Relaxed crystal structures

Mg2Zn3Al (R-3m), relaxed in r2SCAN:
{"group": "R-3m", "cell": {"a": 5.217, "c": 12.709}, "sites": [["Mg", "6c", 0, 0, 0.3746], ["Zn", "9d", 0.5, 0, 0.5], ["Al", "3a", 0, 0, 0]]}

Lu2Co3Al (R-3m), relaxed in r2SCAN:
{"group": "R-3m", "cell": {"a": 5.062, "c": 12.746}, "sites": [["Lu", "6c", 0, 0, 0.3814], ["Co", "9d", 0.5, 0, 0.5], ["Al", "3a", 0, 0, 0]]}

Lu2Co3Al (R-3m), no spin, relaxed in r2SCAN:
{"group": "R-3m", "cell": {"a": 5.189, "c": 11.51}, "sites": [["Lu", "6c", 0, 0, 0.3723], ["Co", "9d", 0.5, 0, 0.5], ["Al", "3a", 0, 0, 0]]}

Sc2Co3Al (R-3m), relaxed in r2SCAN:
{"group": "R-3m", "cell": {"a": 4.94, "c": 12.482}, "sites": [["Sc", "6c", 0, 0, 0.3817], ["Co", "9d", 0.5, 0, 0.5], ["Al", "3a", 0, 0, 0]]}

Re2AlSi3 (P4mm), relaxed in r2SCAN:
{"group": "P4mm", "cell": {"a": 3.18, "c": 7.855}, "sites": [["Re", "1a", 0, 0, 0], ["Re", "1b", 0.5, 0.5, 0.4809], ["Al", "1a", 0, 0, 0.6604], ["Si", "1a", 0, 0, 0.3286], ["Si", "1b", 0.5, 0.5, 0.16], ["Si", "1b", 0.5, 0.5, 0.8283]]}
